Relaxed point defects in Ti4GeN2 (Cmcm)

Each is one defect in a periodic cell, named by the atoms that it adds and removes. Nearby atoms may have rearranged, and its site needn't be the most stable one. Unless it was free, the lattice is the bulk crystal's, which may come from another functional.

One N vacancy (Ge10N19Ti40), relaxed in r2SCAN:
69
Lattice="-7.9581 -5.0985 0 7.9581 -5.0985 0 0 0 10.6169" pbc="T T T"
Ti 0 -10.178 0.007
Ti -4.772 -5.093 0.002
Ti 4.772 -5.093 0.002
N -3.22 -6.459 0.649
N 3.22 -6.459 0.649
N -1.583 -1.36 0.655
N 1.583 -1.36 0.655
Ti -1.701 -7.795 1.116
Ti 1.701 -7.795 1.116
Ti 0 -2.67 1.109
Ti -3.16 -2.643 1.12
Ti 3.16 -2.643 1.12
Ge 0 -9.018 2.607
Ti 0 -6.033 2.608
Ge -1.573 -4.017 2.646
Ge 1.573 -4.017 2.646
Ti -3.173 -5.958 2.652
Ti 3.173 -5.958 2.652
Ti -6.381 -5.93 2.66
Ti 6.381 -5.93 2.66
Ge -4.751 -4.008 2.663
Ge 4.751 -4.008 2.663
Ti -1.603 -7.76 4.213
Ti 1.603 -7.76 4.213
Ti -3.173 -2.645 4.205
Ti 0 -2.641 4.198
Ti 3.173 -2.645 4.205
N 0 -6.482 4.641
N -3.187 -6.473 4.656
N 3.187 -6.473 4.656
N -1.587 -1.368 4.66
N 1.587 -1.368 4.66
Ti -4.775 -5.102 5.319
Ti -1.586 -5.106 5.289
Ti 1.586 -5.106 5.289
Ti 4.775 -5.102 5.319
Ti 0 -0.002 5.328
N -1.59 -8.827 5.97
N 1.59 -8.827 5.97
N -3.177 -3.73 5.957
N 0 -3.737 5.958
N 3.177 -3.73 5.957
Ti -3.184 -7.55 6.418
Ti 3.184 -7.55 6.418
Ti 0 -7.546 6.424
Ti -1.586 -2.459 6.414
Ti 1.586 -2.459 6.414
Ge -4.781 -6.203 7.959
Ge -1.589 -6.207 7.978
Ge 1.589 -6.207 7.978
Ge 4.781 -6.203 7.959
Ti 0 -4.259 7.979
Ti -6.372 -4.232 7.979
Ti -3.186 -4.242 7.957
Ti 3.186 -4.242 7.957
Ti 6.372 -4.232 7.979
Ge 0 -1.102 7.959
Ti -3.188 -7.528 9.512
Ti 3.188 -7.528 9.512
Ti -1.579 -2.435 9.509
Ti 1.579 -2.435 9.509
Ti 0 -7.522 9.584
N -1.604 -8.833 9.972
N 1.604 -8.833 9.972
N 0 -3.759 9.982
N -3.178 -3.721 9.965
N 3.178 -3.721 9.965
Ti -1.682 -5.05 10.602
Ti 1.682 -5.05 10.602
